Relaxed structures: Fm-3m BaS(100) on I41/a CaWO4(001)

5 cells of BaS(100) on 4 of CaWO4(001), with [031] along [100]; the film is strained by +3.4% and +3.4% in the plane and −1.1% along its normal. The learned potential PET-MAD placed the film on the substrate, for up to three pairs of terminations. DFT then relaxed up to 6 Å on each side of the interface, with the rest of the substrate held and the rest of the film rigid, and the same atoms of each slab alone.

The interface (30 Ba, 28 Ca, 112 O, 30 S and 28 W atoms), relaxed in r2SCAN+rVV10:
228
Lattice="10.4434 0 0 0 10.4434 0 0 0 50.4" pbc="T T F"
O 4.329 1.166 6.627
O 9.551 1.166 6.627
O 0.888 4.069 6.627
O 6.109 4.069 6.627
O 4.329 6.388 6.627
O 9.551 6.388 6.627
O 0.888 9.291 6.627
O 6.109 9.291 6.627
W 5.217 0.004 7.612
W 10.439 0.004 7.612
Ca 2.607 2.612 7.636
Ca 7.828 2.612 7.636
W 5.217 5.226 7.612
W 10.439 5.226 7.612
Ca 2.607 7.833 7.636
Ca 7.828 7.833 7.636
O 1.287 0.911 8.514
O 6.509 0.911 8.514
O 3.929 4.314 8.511
O 9.15 4.314 8.511
O 1.287 6.133 8.514
O 6.509 6.133 8.514
O 3.929 9.536 8.511
O 9.15 9.536 8.511
O 3.968 1.751 9.425
O 9.19 1.751 9.425
O 1.252 3.473 9.428
O 6.474 3.473 9.428
O 3.968 6.973 9.425
O 9.19 6.973 9.425
O 1.252 8.695 9.428
O 6.474 8.695 9.428
Ca 2.609 0.001 10.366
Ca 7.831 0.001 10.366
W -0.001 2.611 10.374
W 5.221 2.611 10.374
Ca 2.609 5.222 10.366
Ca 7.831 5.222 10.366
W -0.001 7.832 10.374
W 5.221 7.832 10.374
O 0.816 1.363 11.353
O 6.038 1.363 11.353
O 4.404 3.86 11.353
O 9.626 3.86 11.353
O 0.816 6.584 11.353
O 6.038 6.584 11.353
O 4.404 9.082 11.353
O 9.626 9.082 11.353
O 3.429 1.351 12.239
O 8.651 1.351 12.239
O 1.793 3.87 12.239
O 7.014 3.87 12.239
O 3.429 6.573 12.239
O 8.651 6.573 12.239
O 1.793 9.092 12.239
O 7.014 9.092 12.239
Ca 0 0 13.217
Ca 5.222 0 13.217
W 2.611 2.611 13.217
W 7.832 2.611 13.217
Ca 0 5.222 13.217
Ca 5.222 5.222 13.217
W 2.611 7.832 13.217
W 7.832 7.832 13.217
O 1.351 1.793 14.194
O 6.573 1.793 14.194
O 3.87 3.429 14.194
O 9.092 3.429 14.194
O 1.351 7.014 14.194
O 6.573 7.014 14.194
O 3.87 8.651 14.194
O 9.092 8.651 14.194
O 3.87 0.818 15.053
O 9.092 0.818 15.053
O 1.351 4.404 15.053
O 6.573 4.404 15.053
O 3.87 6.04 15.053
O 9.092 6.04 15.053
O 1.351 9.625 15.053
O 6.573 9.625 15.053
W 2.611 0 16.031
W 7.832 0 16.031
Ca 0 2.611 16.031
Ca 5.222 2.611 16.031
W 2.611 5.222 16.031
W 7.832 5.222 16.031
Ca 0 7.832 16.031
Ca 5.222 7.832 16.031
O 1.793 1.26 17.009
O 7.014 1.26 17.009
O 3.429 3.962 17.009
O 8.651 3.962 17.009
O 1.793 6.481 17.009
O 7.014 6.481 17.009
O 3.429 9.184 17.009
O 8.651 9.184 17.009
O 4.404 1.26 17.868
O 9.625 1.26 17.868
O 0.818 3.962 17.868
O 6.04 3.962 17.868
O 4.404 6.481 17.868
O 9.625 6.481 17.868
O 0.818 9.184 17.868
O 6.04 9.184 17.868
W 0 0 18.846
W 5.222 0 18.846
Ca 2.611 2.611 18.846
Ca 7.832 2.611 18.846
W 0 5.222 18.846
W 5.222 5.222 18.846
Ca 2.611 7.832 18.846
Ca 7.832 7.832 18.846
O 1.26 0.818 19.824
O 6.481 0.818 19.824
O 3.962 4.404 19.824
O 9.184 4.404 19.824
O 1.26 6.04 19.824
O 6.481 6.04 19.824
O 3.962 9.625 19.824
O 9.184 9.625 19.824
O 4.022 1.786 20.722
O 9.242 1.773 20.672
O 1.201 3.449 20.673
O 6.422 3.436 20.723
O 3.958 7.022 20.688
O 9.18 7.01 20.704
O 6.486 8.643 20.688
O 1.264 8.655 20.704
Ca 2.567 5.286 21.65
Ca 7.877 10.379 21.649
W 0 2.61 21.694
W 5.222 2.611 21.743
Ca 7.827 5.224 21.673
W 0 7.832 21.678
W 5.222 7.832 21.654
Ca 2.617 10.441 21.673
O 0.957 1.414 22.648
O 6.184 1.359 22.641
O 9.488 3.808 22.648
O 4.261 3.864 22.641
O 6.041 6.565 22.616
O 4.404 9.1 22.616
O 0.828 6.603 22.668
O 9.617 9.062 22.668
O 8.831 1.219 23.352
O 1.616 4.003 23.355
O 3.614 1.399 23.495
O 6.832 3.823 23.498
O 8.695 6.49 23.541
O 1.75 9.175 23.541
O 3.463 6.618 23.598
O 6.983 9.048 23.598
W 7.805 2.44 24.225
W 2.643 2.781 24.225
Ca 5.184 5.252 24.376
Ca 5.262 10.414 24.376
W 7.862 7.759 24.511
W 2.584 7.906 24.511
Ca 0.118 0.089 24.585
Ca 10.327 5.133 24.585
O 6.82 1.462 25.32
O 1.477 2.057 25.308
O 8.972 3.162 25.308
O 3.629 3.758 25.32
O 6.703 6.782 25.454
O 1.309 7.126 25.451
O 9.137 8.539 25.451
O 3.744 8.883 25.454
S 0.866 0.346 27.728
S 9.582 4.873 27.728
Ba 8.213 1.611 27.869
Ba 2.235 3.605 27.868
Ba 0.002 7.831 27.877
S 5.223 2.606 28.037
S 3.32 6.636 28.005
S 7.13 9.023 28.006
Ba 6.348 5.852 28.058
Ba 4.101 9.808 28.058
Ba 0.998 0.508 31.014
S 8.373 1.612 31.03
S 2.077 3.605 31.03
Ba 9.451 4.709 31.014
Ba 5.225 2.608 31.087
S 6.334 5.76 31.109
Ba 3.128 6.747 31.073
S 0.003 7.83 31.053
Ba 7.322 8.913 31.074
S 4.115 9.9 31.109
S 1.047 0.52 34.228
Ba 8.358 1.564 34.228
S 5.225 2.608 34.228
Ba 2.092 3.653 34.228
S 9.402 4.697 34.228
Ba 6.269 5.741 34.228
S 3.136 6.786 34.228
Ba 0.003 7.83 34.228
S 7.313 8.874 34.228
Ba 4.18 9.919 34.228
Ba 1.047 0.52 37.389
S 8.358 1.564 37.389
Ba 5.225 2.608 37.389
S 2.092 3.653 37.389
Ba 9.402 4.697 37.389
S 6.269 5.741 37.389
Ba 3.136 6.786 37.389
S 0.003 7.83 37.389
Ba 7.313 8.874 37.389
S 4.18 9.919 37.389
S 1.045 0.518 40.57
Ba 8.362 1.563 40.566
S 5.222 2.607 40.57
Ba 2.096 3.652 40.566
S 9.4 4.695 40.57
Ba 6.273 5.741 40.566
S 3.134 6.784 40.57
Ba 0.007 7.83 40.566
S 7.311 8.873 40.57
Ba 4.185 9.918 40.566
Ba 1.048 0.51 43.651
S 8.359 1.556 43.663
Ba 5.225 2.599 43.651
S 2.093 3.645 43.663
Ba 9.403 4.687 43.651
S 6.27 5.733 43.663
Ba 3.137 6.776 43.651
S 0.004 7.822 43.663
Ba 7.314 8.865 43.651
S 4.181 9.911 43.663

The strained slab of Fm-3m BaS(100) alone (30 Ba and 30 S atoms), relaxed in r2SCAN+rVV10:
60
Lattice="10.4434 0 0 0 10.4434 0 0 0 28.8" pbc="T T F"
S 1.053 0.522 6.546
S 5.231 2.607 6.544
S 9.406 4.695 6.547
Ba 6.273 5.738 6.548
S 3.141 6.787 6.543
S 7.32 8.872 6.543
Ba 4.184 9.911 6.548
Ba 8.359 1.561 6.551
Ba 2.098 3.645 6.552
Ba 0.007 7.824 6.552
Ba 1.051 0.521 9.639
S 8.359 1.569 9.636
Ba 5.228 2.611 9.642
S 2.093 3.658 9.637
Ba 9.404 4.699 9.639
S 6.27 5.746 9.637
Ba 3.141 6.789 9.645
S 0.004 7.835 9.637
Ba 7.314 8.875 9.644
S 4.182 9.923 9.637
S 1.05 0.525 12.821
Ba 8.36 1.57 12.821
S 5.227 2.614 12.821
Ba 2.094 3.658 12.821
S 9.405 4.703 12.821
Ba 6.271 5.747 12.821
S 3.138 6.792 12.821
Ba 0.005 7.836 12.821
S 7.316 8.88 12.821
Ba 4.183 9.924 12.821
Ba 1.05 0.525 15.982
S 8.36 1.57 15.982
Ba 5.227 2.614 15.982
S 2.094 3.658 15.982
Ba 9.405 4.703 15.982
S 6.271 5.747 15.982
Ba 3.138 6.792 15.982
S 0.005 7.836 15.982
Ba 7.316 8.88 15.982
S 4.183 9.924 15.982
S 1.048 0.523 19.163
Ba 8.365 1.569 19.16
S 5.225 2.612 19.163
Ba 2.099 3.658 19.16
S 9.402 4.701 19.163
Ba 6.276 5.747 19.16
S 3.136 6.79 19.163
Ba 0.01 7.835 19.16
S 7.314 8.878 19.163
Ba 4.187 9.924 19.16
Ba 1.05 0.516 22.244
Ba 5.228 2.604 22.244
Ba 9.405 4.693 22.244
Ba 3.139 6.782 22.244
Ba 7.316 8.87 22.244
S 8.361 1.562 22.257
S 2.095 3.65 22.257
S 6.273 5.739 22.257
S 0.007 7.828 22.257
S 4.184 9.916 22.257
